Relaxed structures from a DFT study of the I2 stacking fault on (0001) in a random wurtzite Al0.917Sc0.083N alloy

They can include metastable forms and reference structures, such as a clean host or a free molecule. Learned potentials proposed many of the starting structures, and made any amorphous part.

The alloy (Al66N72Sc6), relaxed in r2SCAN:
144
Lattice="9.4361 -5.4479 0 0 10.8959 0 0 1.816 15.0801" pbc="T T T"
Al 9.421 -1.881 0.24
Al 3.18 3.611 0.241
Al 6.261 -1.866 0.255
Al 1.573 0.91 0.263
Al 4.668 0.913 0.264
Sc 7.84 0.901 0.311
Al 6.269 3.662 0.25
Al 7.859 6.344 0.279
Al 1.632 6.398 0.259
Al 4.72 6.352 0.28
Al 0.025 9.14 0.278
Al 3.144 9.092 0.268
N 9.316 -1.913 2.114
N 3.283 3.55 2.118
N 1.604 6.504 2.128
N 6.249 -1.844 2.17
N 1.579 0.916 2.164
N 4.724 0.888 2.163
N 6.317 3.635 2.154
N 7.842 6.335 2.188
N 4.716 6.351 2.186
N 0.006 9.138 2.17
N 3.149 9.11 2.172
N 7.867 0.903 2.415
Sc 1.576 4.537 2.712
Al 9.419 -3.674 2.765
Al 7.826 -0.995 2.783
Al 4.714 -0.905 2.766
Al 3.165 1.79 2.77
Al 6.235 1.849 2.795
Al 4.751 4.529 2.762
Al 7.865 4.534 2.772
Al 6.283 7.247 2.795
Al 0.056 7.344 2.776
Al 3.168 7.311 2.772
Al 1.583 10.01 2.777
N 7.873 -1.096 4.646
N 0.163 7.363 4.648
N 4.715 -0.894 4.672
N 0.024 1.781 4.662
N 3.117 1.824 4.671
N 6.132 1.91 4.664
N 4.693 4.549 4.658
N 7.868 4.517 4.67
N 6.283 7.23 4.735
N 3.167 7.281 4.666
N 1.594 10.015 4.676
N 1.572 4.547 4.785
Sc 7.872 0.909 5.15
Al 6.272 -1.824 5.268
Al 1.584 0.906 5.282
Al 4.667 0.924 5.285
Al 0.014 3.572 5.291
Al 3.151 3.624 5.3
Al 6.26 3.678 5.275
Al 4.681 6.334 5.258
Al 7.902 6.325 5.256
Al 1.615 6.381 5.307
Al 0.038 9.114 5.287
Al 3.144 9.085 5.264
N 6.287 -1.66 7.15
N 4.579 6.279 7.137
N 8.008 6.279 7.135
N 1.607 0.893 7.187
N 4.703 0.929 7.186
N 0.011 3.61 7.179
N 3.143 3.604 7.201
N 6.289 3.673 7.17
N 1.543 6.358 7.205
N 0.016 9.065 7.191
N 3.129 9.066 7.161
N 7.866 0.937 7.257
Sc 6.294 7.258 7.721
Al 4.671 -0.886 7.753
Al 7.905 -0.887 7.771
Al 0.05 1.804 7.775
Al 3.145 1.81 7.799
Al 9.434 1.823 7.812
Al 6.279 1.858 7.753
Al 1.577 4.536 7.77
Al 4.692 4.52 7.792
Al 7.892 4.517 7.781
Al 3.106 7.253 7.778
Al 1.574 9.98 7.784
N 6.261 1.957 9.645
N 4.583 -0.981 9.653
N 7.994 -0.972 9.672
N 0.024 1.823 9.678
N 3.138 1.809 9.71
N 9.434 1.827 9.74
N 1.603 4.543 9.696
N 4.716 4.563 9.709
N 7.872 4.557 9.709
N 3.147 7.24 9.685
N 1.543 9.976 9.707
N 6.303 7.269 9.805
Al 7.904 -2.739 10.331
Al 3.1 -0.01 10.314
Sc 6.28 -0.003 10.283
Al 1.577 2.735 10.305
Al 7.837 2.742 10.302
Al 4.689 2.755 10.308
Al 0.047 5.444 10.32
Al 3.152 5.448 10.314
Al 6.295 5.446 10.336
Al 4.695 8.145 10.325
Al 1.603 8.153 10.299
Al -0.001 10.933 10.283
N 7.864 -2.696 12.244
N 3.132 -0.001 12.233
N 7.727 2.644 12.226
N 4.675 2.709 12.22
N 1.574 2.754 12.216
N 3.165 5.433 12.239
N 6.296 5.441 12.244
N 0.014 5.451 12.246
N 1.716 8.096 12.199
N 4.741 8.165 12.235
N 0 11.058 12.176
N 6.253 -0.033 12.352
Al 1.582 0.957 12.831
Al 0.003 3.629 12.841
Al 3.135 3.63 12.832
Al 6.218 3.627 12.831
Al 4.725 6.358 12.838
Al 7.854 6.395 12.838
Sc 0.018 9.098 12.781
Al 3.197 9.077 12.839
Al 6.29 -1.842 12.875
Al 4.693 0.91 12.865
Al 7.838 0.854 12.853
Al 1.608 6.331 12.858
N 7.853 0.773 14.73
N 1.591 0.932 14.737
N 0.002 3.588 14.738
N 3.117 3.628 14.729
N 6.157 3.698 14.717
N 4.71 6.38 14.735
N 7.863 6.355 14.744
N 3.189 9.1 14.739
N 4.709 0.917 14.763
N 1.575 6.357 14.796
N 6.286 9.037 14.772
N 0.1 9.158 14.816

The alloy (Al66N72Sc6), relaxed in r2SCAN:
144
Lattice="9.4361 -5.4479 0 0 10.8959 0 1.5727 -0.908 15.0775" pbc="T T T"
Al 9.421 -1.882 0.241
Al 3.177 3.61 0.242
Al 6.261 -1.867 0.256
Al 3.143 -1.806 0.266
Al 1.57 0.911 0.266
Al 4.668 0.914 0.262
Sc 7.839 0.905 0.312
Al 6.268 3.663 0.251
Al 9.459 3.693 0.279
Al 4.72 6.349 0.283
Al 7.858 6.343 0.284
Al 1.633 6.396 0.259
N 9.317 -1.914 2.114
N 3.28 3.552 2.12
N 1.605 6.501 2.128
N 3.149 -1.787 2.17
N 6.249 -1.847 2.172
N 1.577 0.917 2.168
N 4.724 0.889 2.158
N 6.317 3.636 2.153
N 9.441 3.691 2.172
N 4.715 6.349 2.191
N 7.842 6.334 2.195
N 7.868 0.903 2.417
Sc 1.574 4.536 2.719
Al 9.419 -3.673 2.771
Al 7.826 -0.997 2.782
Al 1.586 -0.887 2.777
Al 4.714 -0.904 2.764
Al 3.167 1.791 2.768
Al 6.232 1.85 2.792
Al 9.495 1.898 2.774
Al 4.751 4.526 2.765
Al 7.864 4.533 2.777
Al 6.281 7.245 2.801
Al 3.167 7.312 2.774
N 7.872 -1.097 4.645
N 9.606 1.919 4.643
N 9.461 -3.665 4.669
N 1.603 -0.882 4.678
N 4.717 -0.891 4.668
N 3.123 1.826 4.666
N 6.129 1.912 4.656
N 4.693 4.541 4.663
N 7.868 4.514 4.677
N 6.279 7.225 4.746
N 3.165 7.285 4.667
N 1.564 4.545 4.794
Sc 7.873 0.917 5.128
Al 9.441 -1.875 5.309
Al 3.157 -1.809 5.275
Al 6.27 -1.822 5.263
Al 1.592 0.908 5.271
Al 4.672 0.926 5.288
Al 3.144 3.621 5.303
Al 6.261 3.669 5.286
Al 9.481 3.668 5.286
Al 4.669 6.326 5.255
Al 7.905 6.322 5.261
Al 1.615 6.382 5.31
N 8.011 -4.617 7.143
N 6.285 -1.663 7.139
N 4.55 6.26 7.13
N 3.16 -1.825 7.182
N 9.419 -1.832 7.211
N 1.627 0.898 7.164
N 4.714 0.936 7.191
N 7.874 0.969 7.22
N 3.127 3.602 7.202
N 9.469 3.628 7.187
N 6.292 3.657 7.186
N 1.542 6.359 7.208
Sc 6.264 7.241 7.678
Al 9.51 -3.661 7.768
Al 1.595 -0.902 7.768
Al 4.707 -0.869 7.781
Al 7.865 -0.838 7.757
Al 3.155 1.813 7.8
Al 6.291 1.838 7.786
Al 9.439 1.834 7.801
Al 1.562 4.537 7.778
Al 4.687 4.501 7.783
Al 7.9 4.513 7.78
Al 3.099 7.255 7.793
N 7.843 -0.774 9.649
N 9.569 -3.696 9.665
N 1.596 -0.899 9.672
N 4.709 -0.91 9.699
N 3.174 1.817 9.714
N 6.284 1.843 9.708
N 9.449 1.842 9.726
N 1.567 4.545 9.716
N 4.719 4.506 9.687
N 7.875 4.539 9.699
N 6.161 7.187 9.746
N 3.113 7.256 9.714
Sc 7.865 -2.725 10.311
Al 3.147 0.008 10.308
Al 6.265 0.033 10.298
Al 9.416 0.023 10.298
Al 1.617 2.722 10.319
Al 4.725 2.72 10.324
Al 7.865 2.729 10.314
Al 3.173 5.426 10.289
Al 6.276 5.401 10.32
Al 9.466 5.428 10.302
Al 1.572 8.216 10.29
Al 4.667 8.17 10.33
N 9.425 -5.423 12.221
N 9.304 -0.078 12.224
N 3.144 0.028 12.217
N 6.248 -0.015 12.214
N 1.582 2.729 12.245
N 4.736 2.706 12.245
N 7.866 2.726 12.227
N 3.288 5.369 12.191
N 6.321 5.424 12.231
N 4.697 8.176 12.247
N 1.572 8.339 12.182
N 7.828 -2.755 12.373
Al 3.15 -1.764 12.84
Al 1.568 0.902 12.831
Al 4.705 0.903 12.832
Al 7.792 0.907 12.82
Al 6.297 3.627 12.841
Al 9.422 3.672 12.832
Al 4.774 6.349 12.83
Sc 1.594 6.377 12.779
Al 9.412 -1.865 12.861
Al 6.264 -1.813 12.869
Al 3.178 3.606 12.856
Al 7.86 6.327 12.875
N 9.427 -1.948 14.736
N 3.161 -1.791 14.743
N 1.57 0.863 14.731
N 4.687 0.903 14.728
N 7.729 0.977 14.708
N 9.433 3.632 14.739
N 6.282 3.654 14.737
N 4.764 6.373 14.733
N 6.281 -1.807 14.765
N 3.146 3.632 14.793
N 7.859 6.31 14.773
N 1.674 6.435 14.815

The alloy (Al66N72Sc6), relaxed in r2SCAN:
144
Lattice="9.4361 -5.4479 0 0 10.8959 0 -1.5727 -0.908 15.0786" pbc="T T T"
Al -0.014 3.565 0.237
Al 3.181 3.611 0.242
Al 7.859 -4.555 0.283
Al 6.261 -1.868 0.255
Al 3.144 -1.806 0.269
Al 1.572 0.909 0.263
Al 4.668 0.915 0.264
Sc 7.839 0.904 0.305
Al 6.268 3.663 0.25
Al 1.635 6.397 0.261
Al 4.721 6.351 0.284
Al 0.026 9.139 0.279
N -0.121 3.534 2.11
N 3.284 3.551 2.12
N 1.606 6.503 2.131
N 7.842 -4.562 2.194
N 3.149 -1.787 2.173
N 6.248 -1.847 2.172
N 1.578 0.916 2.164
N 4.724 0.89 2.161
N 6.316 3.636 2.152
N 4.715 6.35 2.191
N 0.007 9.138 2.172
N 7.867 0.902 2.407
Sc 1.573 4.533 2.711
Al 6.282 -3.65 2.801
Al 7.825 -0.995 2.779
Al 1.585 -0.886 2.78
Al 4.714 -0.904 2.766
Al -0.015 1.775 2.766
Al 3.164 1.791 2.767
Al 6.237 1.849 2.79
Al 4.753 4.528 2.767
Al 7.864 4.531 2.774
Al 0.054 7.343 2.771
Al 3.168 7.312 2.777
N 7.869 -1.095 4.642
N 0.158 7.362 4.64
N 6.283 -3.668 4.744
N 1.599 -0.88 4.683
N 4.715 -0.889 4.672
N 0.027 1.784 4.662
N 3.114 1.827 4.666
N 6.136 1.912 4.653
N 4.695 4.548 4.666
N 7.867 4.51 4.673
N 3.165 7.284 4.673
N 1.562 4.539 4.786
Al 7.911 -4.576 5.247
Sc 7.869 0.909 5.152
Al 3.152 -1.807 5.276
Al 6.27 -1.82 5.266
Al 1.585 0.91 5.286
Al 4.669 0.937 5.275
Al 0.001 3.571 5.306
Al 3.147 3.624 5.297
Al 6.261 3.669 5.286
Al 4.677 6.333 5.266
Al 1.606 6.376 5.293
Al 0.043 9.111 5.285
N 8.03 -4.628 7.118
N 6.281 -1.66 7.146
N 4.574 6.28 7.15
N 3.152 -1.82 7.182
N 1.612 0.902 7.193
N 4.706 0.963 7.166
N -0.022 3.611 7.206
N 3.137 3.611 7.193
N 6.292 3.656 7.189
N 1.526 6.347 7.18
N 0.031 9.059 7.187
N 7.862 0.936 7.255
Sc 6.32 -3.651 7.685
Al 4.698 -0.834 7.745
Al 1.584 -0.912 7.785
Al 7.866 -0.872 7.804
Al 0.051 1.798 7.795
Al 3.149 1.826 7.799
Al 6.285 1.836 7.79
Al 1.563 4.529 7.756
Al 4.69 4.515 7.792
Al 7.904 4.512 7.766
Al 3.075 7.244 7.763
Al -0.006 7.264 7.803
N 4.694 -0.764 9.636
N 1.568 -0.914 9.701
N 7.859 -0.905 9.734
N 0.033 1.815 9.71
N 3.143 1.841 9.713
N 6.291 1.844 9.717
N 1.574 4.511 9.672
N 4.724 4.544 9.706
N 7.882 4.544 9.673
N 3.011 7.193 9.66
N -0.027 7.256 9.726
N 6.415 -3.688 9.756
Sc 4.696 -2.716 10.311
Al 7.917 -2.724 10.342
Al 0.003 0.004 10.304
Al 3.118 0.034 10.302
Al 6.267 0.025 10.296
Al 1.582 2.727 10.319
Al 4.718 2.734 10.319
Al 7.86 2.761 10.288
Al 0.034 5.427 10.293
Al 3.125 5.416 10.298
Al 6.318 5.419 10.324
Al 1.528 8.165 10.317
N 6.156 -0.079 12.223
N 0.001 0.026 12.215
N 3.103 -0.015 12.215
N 1.595 2.708 12.241
N 4.723 2.727 12.23
N 7.864 2.884 12.181
N 0.149 5.368 12.195
N 3.177 5.436 12.214
N 6.283 5.462 12.239
N 1.563 8.174 12.236
N 7.885 -2.718 12.264
N 4.678 -2.754 12.373
Al 7.862 -4.549 12.836
Al 1.561 0.905 12.83
Al 4.646 0.908 12.821
Sc 7.888 0.923 12.779
Al 3.154 3.635 12.834
Al 6.281 3.665 12.84
Al 1.632 6.351 12.83
Al 0.009 9.126 12.833
Al 6.268 -1.868 12.858
Al 3.119 -1.811 12.873
Al 0.041 3.607 12.865
Al 4.718 6.327 12.875
N 7.862 -4.588 14.735
N 6.28 -1.95 14.734
N 1.542 0.904 14.727
N 4.582 0.978 14.708
N 6.29 3.628 14.745
N 3.138 3.658 14.732
N 1.62 6.374 14.734
N 0.019 9.102 14.738
N 3.135 -1.806 14.768
N 0.005 3.633 14.801
N 4.713 6.31 14.773
N -1.469 6.433 14.814

The alloy (Al66N72Sc6), relaxed in r2SCAN:
144
Lattice="9.4361 -5.4479 0 0 10.8959 0 1.5727 0.908 15.0771" pbc="T T T"
Al 9.405 -1.885 0.24
Al 3.176 3.614 0.25
Al 6.265 -1.867 0.275
Al 1.576 0.909 0.261
Al 4.678 0.92 0.268
Sc 7.838 0.889 0.335
Al 6.271 3.663 0.256
Al 9.465 3.686 0.286
Al 7.86 6.341 0.291
Al 1.623 6.393 0.278
Al 4.724 6.355 0.284
Al 3.155 9.093 0.277
N 9.303 -1.912 2.115
N 3.282 3.554 2.126
N 1.604 6.5 2.146
N 6.251 -1.844 2.186
N 1.578 0.918 2.163
N 4.727 0.891 2.168
N 6.317 3.636 2.157
N 9.445 3.69 2.18
N 7.841 6.334 2.202
N 4.72 6.353 2.194
N 3.154 9.114 2.181
N 7.867 0.9 2.438
Sc 1.569 4.532 2.718
Al 9.419 -3.674 2.768
Al 7.823 -0.998 2.807
Al 4.717 -0.901 2.78
Al 3.164 1.791 2.769
Al 6.234 1.853 2.802
Al 9.495 1.898 2.786
Al 4.752 4.53 2.768
Al 7.865 4.531 2.78
Al 6.283 7.248 2.812
Al 3.17 7.312 2.779
Al 1.587 10.013 2.783
N 9.462 -3.665 4.664
N 7.868 -1.097 4.67
N 4.721 -0.89 4.69
N 3.113 1.826 4.667
N 6.131 1.916 4.663
N 9.604 1.918 4.655
N 4.693 4.547 4.664
N 7.865 4.511 4.679
N 3.167 7.286 4.673
N 1.599 10.019 4.684
N 1.564 4.546 4.792
N 6.28 7.231 4.758
Sc 7.872 0.919 5.147
Al 9.446 -1.88 5.309
Al 6.272 -1.822 5.3
Al 1.584 0.91 5.289
Al 4.667 0.938 5.284
Al 3.147 3.623 5.299
Al 6.256 3.672 5.293
Al 9.479 3.669 5.291
Al 4.672 6.329 5.264
Al 7.907 6.32 5.255
Al 1.617 6.382 5.313
Al 3.148 9.088 5.279
N 4.557 6.264 7.14
N 8.018 6.265 7.127
N 9.434 -1.844 7.199
N 6.29 -1.662 7.2
N 1.607 0.899 7.194
N 4.703 0.959 7.174
N 7.876 0.958 7.243
N 3.133 3.601 7.192
N 9.463 3.622 7.191
N 6.281 3.656 7.195
N 1.549 6.357 7.212
N 3.143 9.075 7.181
Al 4.68 -0.837 7.75
Sc 6.289 7.217 7.688
Al 9.478 -3.658 7.792
Al 7.909 -0.85 7.778
Al 3.141 1.819 7.805
Al 6.286 1.833 7.787
Al 9.446 1.831 7.807
Al 1.573 4.528 7.764
Al 4.675 4.507 7.797
Al 7.891 4.507 7.774
Al 3.105 7.259 7.795
Al 1.578 9.988 7.789
N 4.601 -0.801 9.618
N 9.432 -3.652 9.694
N 8.007 -0.827 9.659
N 3.123 1.831 9.707
N 6.288 1.827 9.694
N 9.467 1.845 9.714
N 1.595 4.521 9.666
N 4.688 4.519 9.699
N 7.851 4.522 9.669
N 6.279 7.118 9.74
N 3.141 7.272 9.704
N 1.549 9.988 9.696
Sc 6.293 -1.79 10.256
Al 9.477 -1.83 10.274
Al 1.571 0.898 10.297
Al 4.7 0.953 10.289
Al 7.892 0.951 10.281
Al 3.132 3.625 10.302
Al 6.274 3.642 10.277
Al 9.409 3.651 10.273
Al 1.574 6.318 10.267
Al 4.683 6.317 10.319
Al 7.875 6.312 10.308
Al 3.142 9.112 10.252
N 3.293 9.155 12.149
N 9.435 -1.872 12.187
N 1.58 0.884 12.211
N 4.748 0.933 12.206
N 7.869 0.923 12.209
N 3.139 3.606 12.223
N 6.247 3.658 12.187
N 9.309 3.705 12.172
N 1.567 6.2 12.175
N 4.689 6.356 12.241
N 7.854 6.361 12.222
N 6.334 -1.799 12.335
Al 7.88 -2.742 12.85
Al 9.413 -0.07 12.786
Al 3.189 0.028 12.81
Al 6.306 0.022 12.849
Al 1.57 2.693 12.814
Al 4.713 2.73 12.811
Al 7.799 2.754 12.796
Al 3.142 5.403 12.845
Al 6.279 5.46 12.815
Al 9.416 5.47 12.825
Sc 1.589 8.179 12.765
Al 4.763 8.184 12.842
N 9.411 -0.138 14.688
N 3.171 0.017 14.729
N 1.57 2.676 14.725
N 4.696 2.724 14.72
N 7.745 2.793 14.701
N 9.44 5.447 14.742
N 6.282 5.472 14.726
N 7.869 -2.761 14.765
N 6.297 0.015 14.76
N 3.135 5.443 14.797
N 1.662 8.24 14.821
N 4.749 8.186 14.751

The alloy (Al66N72Sc6), relaxed in r2SCAN:
144
Lattice="9.4361 -5.4479 0 0 10.8959 0 -1.5727 0.908 15.0755" pbc="T T T"
Al 9.409 -1.88 0.248
Al 6.266 -1.865 0.28
Al 3.156 -1.807 0.272
Al 1.58 0.907 0.273
Al 4.68 0.91 0.258
Sc 7.841 0.906 0.35
Al 3.173 3.609 0.25
Al 6.268 3.664 0.257
Al 7.853 6.347 0.287
Al 1.627 6.397 0.265
Al 4.717 6.351 0.287
Al 0.026 9.141 0.285
N -0.129 3.538 2.123
N 3.28 3.551 2.127
N 1.605 6.504 2.135
N 3.156 -1.783 2.177
N 6.251 -1.845 2.19
N 1.581 0.916 2.172
N 4.729 0.886 2.162
N 6.316 3.635 2.158
N 7.837 6.335 2.2
N 4.716 6.351 2.197
N 0.007 9.141 2.179
N 7.868 0.902 2.45
Sc 1.571 4.537 2.717
Al 7.823 -0.998 2.809
Al 1.588 -0.885 2.783
Al 4.718 -0.903 2.782
Al -0.017 1.773 2.767
Al 3.167 1.789 2.77
Al 6.231 1.852 2.805
Al 4.751 4.527 2.77
Al 7.863 4.532 2.78
Al 6.281 7.246 2.815
Al 0.062 7.349 2.787
Al 3.169 7.313 2.777
N 7.867 -1.099 4.674
N 1.601 -0.877 4.684
N 4.721 -0.89 4.689
N 0.025 1.781 4.663
N 3.117 1.826 4.669
N 6.129 1.916 4.667
N 4.694 4.545 4.667
N 7.866 4.51 4.679
N 3.166 7.287 4.67
N 0.171 7.368 4.655
N 1.565 4.549 4.789
N 6.282 7.229 4.763
Sc 7.873 0.92 5.143
Al 3.151 -1.808 5.278
Al 6.268 -1.822 5.303
Al 1.585 0.912 5.285
Al 4.667 0.935 5.29
Al 0.013 3.568 5.307
Al 3.144 3.624 5.299
Al 6.258 3.672 5.297
Al 4.67 6.33 5.262
Al 7.911 6.317 5.26
Al 1.618 6.383 5.314
Al 0.044 9.117 5.292
N 4.553 6.267 7.134
N 8.026 6.257 7.134
N 6.282 -1.666 7.205
N 1.609 0.906 7.188
N 4.703 0.954 7.183
N 7.874 0.954 7.242
N 0.003 3.603 7.196
N 3.126 3.606 7.192
N 6.285 3.656 7.202
N 1.548 6.361 7.21
N 0.032 9.069 7.192
N 3.146 9.074 7.175
Sc 6.292 7.208 7.678
Al 1.588 -0.901 7.777
Al 7.908 -0.86 7.763
Al 4.673 -0.842 7.768
Al 0.047 1.793 7.796
Al 3.142 1.824 7.802
Al 6.286 1.83 7.79
Al 1.568 4.539 7.774
Al 4.67 4.51 7.785
Al 7.902 4.5 7.789
Al 0.008 7.278 7.806
Al 3.104 7.262 7.796
N 8.001 -0.854 9.634
N 4.588 -0.814 9.648
N 1.575 -0.885 9.669
N 0.003 1.804 9.702
N 3.129 1.846 9.701
N 6.287 1.82 9.702
N 4.679 4.525 9.675
N 7.877 4.498 9.698
N 1.583 4.554 9.685
N 6.291 7.091 9.727
N 0.019 7.292 9.713
N 3.141 7.276 9.703
Sc 6.29 -1.817 10.238
Al 3.118 -1.796 10.288
Al 1.584 0.912 10.293
Al 7.889 0.909 10.254
Al 4.692 0.951 10.295
Al 0.037 3.63 10.286
Al 3.123 3.644 10.287
Al 6.255 3.648 10.257
Al 4.684 6.314 10.307
Al 7.889 6.298 10.31
Al 1.567 6.36 10.298
Al 0.043 9.1 10.269
N 3.181 -1.807 12.207
N 7.854 0.764 12.17
N 1.604 0.924 12.207
N 4.724 0.921 12.217
N -0.003 3.603 12.213
N 3.096 3.653 12.195
N 6.154 3.709 12.159
N 7.878 6.327 12.224
N 1.552 6.359 12.222
N 4.681 6.362 12.221
N 0.147 9.16 12.161
N 6.284 -1.867 12.31
Al 7.869 -2.759 12.837
Al 6.272 -0.052 12.822
Al 0.047 0.026 12.822
Al 3.16 0.003 12.819
Al 1.566 2.721 12.812
Sc 7.874 2.744 12.762
Al 4.653 2.755 12.796
Al -0.002 5.407 12.827
Al 3.123 5.454 12.82
Al 6.259 5.476 12.815
Al 1.624 8.186 12.812
Al 4.708 8.154 12.849
N 7.869 -2.773 14.745
N 6.269 -0.118 14.72
N 0.028 0.018 14.737
N 3.153 -0.001 14.737
N 1.551 2.718 14.72
N 4.6 2.793 14.7
N 3.131 5.469 14.729
N 6.288 5.451 14.735
N 1.612 8.188 14.727
N -0.007 5.445 14.786
N 4.704 8.139 14.763
N -1.481 8.248 14.817

The alloy (Al66N72Sc6), relaxed in r2SCAN:
144
Lattice="9.4361 -5.4479 0 0 10.8959 0 0 -1.816 15.0736" pbc="T T T"
Al 3.18 3.611 0.249
Al 7.855 -4.547 0.283
Al 6.267 -1.867 0.28
Al 9.418 -1.887 0.254
Al 3.148 -1.808 0.281
Al 1.577 0.906 0.266
Al 4.678 0.912 0.268
Sc 7.838 0.89 0.338
Al 6.269 3.672 0.266
Al 1.624 6.395 0.268
Al 4.721 6.358 0.28
Al 0.022 9.136 0.281
N 9.312 -1.911 2.128
N 3.283 3.552 2.125
N 1.604 6.503 2.137
N 7.838 -4.559 2.197
N 3.152 -1.785 2.184
N 6.253 -1.845 2.19
N 1.579 0.917 2.167
N 4.726 0.886 2.168
N 6.316 3.64 2.163
N 4.719 6.355 2.192
N 0.006 9.138 2.176
N 7.868 0.9 2.441
Sc 1.575 4.536 2.721
Al 9.419 -3.675 2.771
Al 6.282 -3.648 2.815
Al 7.825 -0.998 2.81
Al 1.585 -0.885 2.781
Al 4.717 -0.904 2.781
Al 3.165 1.79 2.771
Al 6.233 1.853 2.802
Al 4.752 4.531 2.769
Al 7.864 4.534 2.779
Al 0.059 7.346 2.784
Al 3.169 7.312 2.779
N 7.868 -1.097 4.675
N 1.599 -0.878 4.68
N 4.721 -0.891 4.689
N 0.024 1.782 4.668
N 3.113 1.828 4.669
N 6.129 1.915 4.666
N 4.692 4.546 4.663
N 7.867 4.511 4.676
N 3.168 7.286 4.673
N 0.169 7.366 4.654
N 6.282 -3.664 4.762
N 1.565 4.547 4.795
Sc 7.872 0.92 5.147
Al 7.909 -4.58 5.258
Al 3.148 -1.806 5.276
Al 6.27 -1.819 5.305
Al 1.585 0.908 5.286
Al 4.664 0.935 5.286
Al 0.011 3.569 5.313
Al 3.146 3.625 5.303
Al 6.257 3.674 5.291
Al 4.673 6.328 5.263
Al 1.618 6.382 5.315
Al 0.044 9.117 5.291
N 8.021 -4.643 7.129
N 4.564 6.261 7.135
N 3.142 -1.817 7.174
N 6.285 -1.659 7.21
N 1.607 0.896 7.189
N 4.694 0.955 7.176
N 7.872 0.957 7.246
N 0.001 3.605 7.207
N 3.13 3.606 7.198
N 6.283 3.658 7.193
N 1.553 6.361 7.213
N 0.03 9.066 7.188
Sc 6.296 -3.681 7.68
Al 1.578 -0.909 7.791
Al 7.908 -0.851 7.782
Al 4.67 -0.84 7.766
Al 0.044 1.784 7.785
Al 3.133 1.823 7.804
Al 6.274 1.835 7.774
Al 1.573 4.538 7.777
Al 4.678 4.507 7.8
Al 7.899 4.495 7.785
Al 0.01 7.277 7.805
Al 3.118 7.266 7.78
N 4.582 -0.809 9.645
N 6.305 -3.784 9.728
N 9.434 -3.663 9.679
N 1.55 -0.908 9.697
N 8.005 -0.828 9.668
N 3.104 1.844 9.703
N 6.256 1.831 9.672
N 4.695 4.519 9.704
N 7.873 4.491 9.689
N 1.591 4.551 9.693
N 0.027 7.281 9.709
N 3.179 7.286 9.673
Al 7.854 0.966 10.247
Al 7.889 -4.608 10.298
Al 3.118 -1.8 10.285
Sc 6.289 -1.797 10.251
Al 1.565 0.899 10.3
Al 4.671 0.958 10.283
Al 0.042 3.598 10.261
Al 3.128 3.637 10.307
Al 6.278 3.632 10.285
Al 4.708 6.321 10.308
Al 1.614 6.378 10.255
Al 0.006 9.071 10.302
N 7.87 -4.599 12.206
N 3.173 -1.8 12.203
N 1.571 0.879 12.219
N 4.672 0.936 12.193
N 7.725 0.989 12.156
N 0.001 3.475 12.172
N 3.125 3.639 12.229
N 6.267 3.65 12.202
N 1.714 6.431 12.151
N 4.745 6.363 12.222
N 0.006 9.06 12.216
N 6.302 -1.801 12.336
Al 7.857 -2.801 12.819
Al 4.722 -2.724 12.848
Al 0.004 -0.031 12.823
Al 3.142 -0.002 12.809
Al 6.226 0.044 12.822
Al 1.579 2.68 12.836
Al 4.706 2.741 12.813
Al 7.832 2.755 12.812
Al 6.293 5.439 12.822
Sc 0.005 5.46 12.751
Al 3.189 5.464 12.819
Al 1.611 8.197 12.812
N 7.853 -2.869 14.715
N 0.002 -0.048 14.731
N 3.125 -0.006 14.718
N 6.171 0.081 14.722
N 7.861 2.73 14.732
N 4.709 2.753 14.723
N 6.285 5.42 14.742
N 3.18 5.466 14.731
N 1.595 8.188 14.73
N 4.716 -2.728 14.759
N 1.57 2.718 14.79
N 0.086 5.518 14.81
